Relaxed structures: Fm-3m LiCl(100) on I-42m Cu2ZnGeS4(110)

6 cells of LiCl(100) on 2 of Cu2ZnGeS4(110), with [011] along [1-10]; the film is strained by +3.5% and −1.9% in the plane and −0.4% along its normal. The learned potential PET-MAD placed the film on the substrate, for up to three pairs of terminations. DFT then relaxed up to 6 Å on each side of the interface, with the rest of the substrate held and the rest of the film rigid, and the same atoms of each slab alone.

The interface (48 Cl, 24 Cu, 12 Ge, 48 Li, 48 S and 12 Zn atoms), relaxed in r2SCAN+rVV10:
192
Lattice="4.2816 6.0871 0 -8.6539 6.0871 0 0 0 56" pbc="T T F"
S -7.702 5.562 6.7
S -1.234 5.562 6.7
Cu -0.775 3.652 7.431
Cu -2.962 9.739 7.431
S -4.364 5.486 8.536
S 2.104 5.486 8.536
Ge -2.177 6.004 8.59
Ge -4.363 12.091 8.59
S -0.021 2.22 8.789
S -2.207 8.307 8.789
Zn -4.537 3.352 9.194
Zn 1.931 3.352 9.194
S -7.574 5.361 10.514
S -1.106 5.361 10.514
Cu -5.37 5.988 10.504
Cu 1.097 5.988 10.504
Cu -1.104 3.1 10.616
Cu -3.29 9.187 10.616
S -5.399 8.328 10.681
S 1.069 8.328 10.681
Zn 0 0 12.456
S 0.002 2.342 12.456
Ge -4.327 3.043 12.456
Ge 2.141 3.044 12.456
S -4.389 5.294 12.456
S 2.079 5.294 12.456
Zn -2.186 6.087 12.456
S -2.184 8.429 12.456
S -3.226 2.269 14.261
Cu -1.093 3.043 14.316
Cu -5.42 6.087 14.316
Cu 1.048 6.087 14.316
S -5.413 8.357 14.261
Cu -3.279 9.131 14.316
S -7.553 5.313 14.372
S -1.086 5.313 14.372
Ge 0 0 16.177
S -0.062 2.25 16.177
Zn -4.327 3.044 16.177
Zn 2.141 3.044 16.177
S -4.325 5.385 16.177
S 2.143 5.385 16.177
Ge -2.186 6.087 16.177
S -2.248 8.337 16.177
Cu -1.093 3.043 18.038
S -7.553 5.313 17.982
S -1.086 5.313 17.982
Cu -5.42 6.087 18.038
Cu 1.048 6.087 18.038
Cu -3.279 9.131 18.038
S -3.226 2.269 18.093
S -5.413 8.357 18.093
Zn 0 0 19.898
S 0.002 2.342 19.898
Ge -4.327 3.044 19.898
Ge 2.141 3.044 19.898
S -4.389 5.294 19.898
S 2.079 5.294 19.898
Zn -2.186 6.087 19.898
S -2.184 8.429 19.898
S -3.226 2.269 21.703
S -5.413 8.357 21.703
Cu -1.093 3.043 21.759
S -7.553 5.313 21.814
S -1.086 5.313 21.814
Cu -5.42 6.087 21.759
Cu 1.048 6.087 21.759
Cu -3.279 9.131 21.759
S -0.07 2.253 23.649
Zn 2.139 3.044 23.608
Zn -4.345 3.056 23.604
S -4.344 5.399 23.639
S 2.136 5.39 23.622
Ge -2.198 6.088 23.597
Ge -4.368 12.168 23.603
S -2.265 8.345 23.658
S -1.117 5.306 25.42
Cu 0.996 6.154 25.448
S -3.261 11.382 25.422
S -3.232 2.33 25.498
S -5.377 8.369 25.476
Cu -1.038 2.967 25.601
Cu -5.392 6.093 25.556
Cu -3.187 9.043 25.652
Zn -0.278 0.309 26.869
Zn -2.478 6.384 26.919
S 2.027 5.317 27.299
Ge -6.459 9.115 27.301
Ge 0.041 9.06 27.419
S 0.042 2.437 27.532
S -4.425 5.299 27.478
S -2.136 8.506 27.607
S -2.911 2.477 29.045
S -5.261 8.717 29.043
Cu 1.663 6.412 29.142
Cu -5.222 6.523 29.08
Cl 1.97 5.481 31.261
Cl -5.981 6.253 31.344
Li -6.333 9.029 31.261
Li -2.755 2.16 31.527
Cl -0.154 2.423 31.508
Cl -0.912 7.479 31.629
Li -4.173 12.027 31.644
Cl -3.03 4.61 31.694
Li -0.603 4.912 31.686
Cl -3.735 9.512 31.721
Li -1.294 9.928 31.7
Li -3.293 7.074 31.763
Li -0.139 2.43 33.993
Cl -2.651 1.91 34.084
Li -3.047 4.477 34.109
Cl -0.478 4.973 34.127
Li 1.982 5.473 34.136
Cl -8.449 5.989 34.094
Li -5.923 6.496 34.133
Li -0.867 7.507 34.081
Cl -6.312 9.014 34.051
Li -3.808 9.523 34.106
Cl -5.537 3.971 34.163
Cl -3.441 7 34.181
Li -2.666 1.926 36.641
Cl -0.153 2.433 36.641
Li -5.55 3.955 36.641
Cl -3.038 4.462 36.641
Li -0.525 4.969 36.641
Cl 1.988 5.476 36.641
Li -8.435 5.984 36.641
Cl -5.922 6.491 36.641
Li -3.409 6.998 36.641
Cl -0.897 7.505 36.641
Li -6.294 9.027 36.641
Cl -3.781 9.534 36.641
Cl -2.666 1.926 39.172
Li -0.153 2.433 39.172
Cl -5.55 3.955 39.172
Li -3.038 4.462 39.172
Cl -0.525 4.969 39.172
Li 1.988 5.476 39.172
Cl -8.435 5.984 39.172
Li -5.922 6.491 39.172
Cl -3.409 6.998 39.172
Li -0.897 7.505 39.172
Cl -6.294 9.027 39.172
Li -3.781 9.534 39.172
Li -2.666 1.926 41.703
Cl -0.153 2.433 41.703
Li -5.55 3.955 41.703
Cl -3.038 4.462 41.703
Li -0.525 4.969 41.703
Cl 1.988 5.476 41.703
Li -8.435 5.984 41.703
Cl -5.922 6.491 41.703
Li -3.409 6.998 41.703
Cl -0.897 7.505 41.703
Li -6.294 9.027 41.703
Cl -3.781 9.534 41.703
Cl -2.666 1.926 44.233
Li -0.153 2.433 44.233
Cl -5.55 3.955 44.233
Li -3.038 4.462 44.233
Cl -0.525 4.969 44.233
Li 1.988 5.476 44.233
Cl -8.435 5.984 44.233
Li -5.922 6.491 44.233
Cl -3.409 6.998 44.233
Li -0.897 7.505 44.233
Cl -6.294 9.027 44.233
Li -3.781 9.534 44.233
Cl -0.154 2.432 46.736
Cl -3.039 4.461 46.736
Cl 1.987 5.476 46.736
Cl -5.923 6.49 46.736
Cl -0.898 7.505 46.736
Cl -3.783 9.534 46.736
Li -2.655 1.934 46.802
Li -5.54 3.963 46.802
Li -0.515 4.977 46.802
Li -8.425 5.992 46.802
Li -3.399 7.006 46.802
Li -6.284 9.035 46.802
Li -0.15 2.439 49.155
Li -3.035 4.468 49.155
Li 1.991 5.483 49.155
Li -5.919 6.497 49.155
Li -0.894 7.512 49.155
Li -3.778 9.541 49.155
Cl -2.663 1.927 49.328
Cl -5.548 3.956 49.328
Cl -0.523 4.971 49.328
Cl -8.433 5.985 49.328
Cl -3.407 7 49.328
Cl -6.292 9.028 49.328

The strained slab of Fm-3m LiCl(100) alone (48 Cl and 48 Li atoms), relaxed in r2SCAN+rVV10:
96
Lattice="4.2816 6.0871 0 -8.6539 6.0871 0 0 0 32" pbc="T T F"
Cl -0.142 2.435 7.112
Cl -3.036 4.452 7.111
Cl 1.994 5.484 7.112
Cl -5.918 6.483 7.112
Cl -0.901 7.499 7.113
Cl -3.785 9.53 7.113
Li -2.649 1.941 7.294
Li -5.543 3.958 7.294
Li -0.517 4.989 7.293
Li -8.438 5.984 7.295
Li -3.418 6.992 7.293
Li -6.282 9.036 7.295
Li -0.141 2.432 9.621
Li -3.027 4.461 9.629
Li 1.993 5.48 9.626
Li -5.916 6.488 9.627
Li -0.892 7.506 9.623
Li -3.777 9.532 9.623
Cl -2.663 1.923 9.7
Cl -5.55 3.948 9.7
Cl -0.522 4.968 9.7
Cl -8.431 5.982 9.7
Cl -3.409 6.992 9.7
Cl -6.291 9.026 9.7
Li -2.664 1.922 12.202
Cl -0.151 2.429 12.202
Li -5.548 3.951 12.202
Cl -3.036 4.458 12.202
Li -0.523 4.965 12.202
Cl 1.99 5.473 12.202
Li -8.433 5.98 12.202
Cl -5.92 6.487 12.202
Li -3.408 6.994 12.202
Cl -0.895 7.502 12.202
Li -6.292 9.024 12.202
Cl -3.78 9.531 12.202
Cl -2.664 1.922 14.733
Li -0.151 2.429 14.733
Cl -5.548 3.951 14.733
Li -3.036 4.458 14.733
Cl -0.523 4.965 14.733
Li 1.99 5.473 14.733
Cl -8.433 5.98 14.733
Li -5.92 6.487 14.733
Cl -3.408 6.994 14.733
Li -0.895 7.502 14.733
Cl -6.292 9.024 14.733
Li -3.78 9.531 14.733
Li -2.664 1.922 17.264
Cl -0.151 2.429 17.264
Li -5.548 3.951 17.264
Cl -3.036 4.458 17.264
Li -0.523 4.965 17.264
Cl 1.99 5.473 17.264
Li -8.433 5.98 17.264
Cl -5.92 6.487 17.264
Li -3.408 6.994 17.264
Cl -0.895 7.502 17.264
Li -6.292 9.024 17.264
Cl -3.78 9.531 17.264
Cl -2.664 1.922 19.795
Li -0.151 2.429 19.795
Cl -5.548 3.951 19.795
Li -3.036 4.458 19.795
Cl -0.523 4.965 19.795
Li 1.99 5.473 19.795
Cl -8.433 5.98 19.795
Li -5.92 6.487 19.795
Cl -3.408 6.994 19.795
Li -0.895 7.502 19.795
Cl -6.292 9.024 19.795
Li -3.78 9.531 19.795
Cl -0.152 2.428 22.297
Cl -3.037 4.457 22.297
Cl 1.988 5.472 22.297
Cl -5.922 6.486 22.297
Cl -0.896 7.501 22.297
Cl -3.781 9.53 22.297
Li -2.654 1.93 22.363
Li -5.538 3.959 22.363
Li -0.513 4.973 22.363
Li -8.423 5.988 22.363
Li -3.398 7.002 22.363
Li -6.282 9.031 22.363
Li -0.148 2.435 24.717
Li -3.033 4.464 24.717
Li 1.993 5.479 24.717
Li -5.918 6.493 24.717
Li -0.892 7.508 24.717
Li -3.777 9.537 24.717
Cl -2.662 1.923 24.889
Cl -5.546 3.952 24.889
Cl -0.521 4.967 24.889
Cl -8.431 5.981 24.889
Cl -3.405 6.996 24.889
Cl -6.29 9.025 24.889
